Relaxed crystal structures

Dy6OsO12 (R-3), relaxed in r2SCAN+rVV10:
{"group": "R-3", "cell": {"a": 9.725, "c": 9.28}, "sites": [["Dy", "18f", 0.0427, 0.255, 0.6439], ["Os", "3a", 0, 0, 0], ["O", "18f", 0.0333, 0.2234, 0.4005], ["O", "18f", 0.0402, 0.1852, 0.8889]]}

NaDyO2 (R-3m), relaxed in r2SCAN+rVV10:
{"group": "R-3m", "cell": {"a": 3.391, "c": 16.336}, "sites": [["Na", "3a", 0, 0, 0], ["Dy", "3b", 0, 0, 0.5], ["O", "6c", 0, 0, 0.2384]]}

NaDyO2 (R-3m), relaxed in r2SCAN:
{"group": "R-3m", "cell": {"a": 3.4, "c": 16.458}, "sites": [["Na", "3a", 0, 0, 0], ["Dy", "3b", 0, 0, 0.5], ["O", "6c", 0, 0, 0.2379]]}

LiDyO2 (R-3m), relaxed in r2SCAN+rVV10:
{"group": "R-3m", "cell": {"a": 3.346, "c": 14.911}, "sites": [["Li", "3a", 0, 0, 0], ["Dy", "3b", 0, 0, 0.5], ["O", "6c", 0, 0, 0.2461]]}

LiDyO2 (Pnma), relaxed in r2SCAN+rVV10:
{"group": "Pnma", "cell": {"a": 11.123, "b": 3.357, "c": 5.259}, "sites": [["Li", "4c", 0.0665, 0.25, 0.0969], ["Dy", "4c", 0.3596, 0.25, 0.0471], ["O", "4c", 0.0262, 0.25, 0.7428], ["O", "4c", 0.2054, 0.25, 0.3074]]}

NaDyO2 (I41/amd), relaxed in r2SCAN+rVV10:
{"group": "I4_1/amd", "origin": 1, "cell": {"a": 4.586, "c": 10.134}, "sites": [["Dy", "4a", 0, 0, 0], ["Na", "4b", 0, 0, 0.5], ["O", "8e", 0, 0, 0.2244]]}

CaDy2O4 (Fd-3m), relaxed in r2SCAN+rVV10:
{"group": "Fd-3m", "origin": 2, "cell": {"a": 9.571}, "sites": [["Ca", "8a", 0.125, 0.125, 0.125], ["Dy", "16d", 0.5, 0.5, 0.5], ["O", "32e", 0.2628, 0.2628, 0.2628]]}

NaDyO2 (C2/c), relaxed in r2SCAN+rVV10:
{"group": "C2/c", "cell": {"a": 6.602, "b": 13.159, "c": 5.901, "beta": 123.25}, "sites": [["Na", "4e", 0, 0.0557, 0.25], ["Na", "4e", 0, 0.8196, 0.25], ["Dy", "4e", 0, 0.3069, 0.25], ["Dy", "4e", 0, 0.5673, 0.25], ["O", "8f", 0.2094, 0.4367, 0.2113], ["O", "8f", 0.2308, 0.312, 0.7122]]}

NaDyO2 (Fd-3m), relaxed in r2SCAN+rVV10:
{"group": "Fd-3m", "origin": 2, "cell": {"a": 9.551}, "sites": [["Na", "16c", 0, 0, 0], ["Dy", "16d", 0.5, 0.5, 0.5], ["O", "32e", 0.2616, 0.2616, 0.2616]]}

NaDyO2 (I41/amd), relaxed in r2SCANh:
{"group": "I4_1/amd", "origin": 1, "cell": {"a": 4.579, "c": 10.239}, "sites": [["Dy", "4a", 0, 0, 0], ["Na", "4b", 0, 0, 0.5], ["O", "8e", 0, 0, 0.2222]]}

Dy2Hf2O7 (Fd-3m), relaxed in r2SCAN+rVV10:
{"group": "Fd-3m", "origin": 2, "cell": {"a": 10.421}, "sites": [["Dy", "16d", 0.5, 0.5, 0.5], ["Hf", "16c", 0, 0, 0], ["O", "48f", 0.339, 0.125, 0.125], ["O", "8b", 0.375, 0.375, 0.375]]}
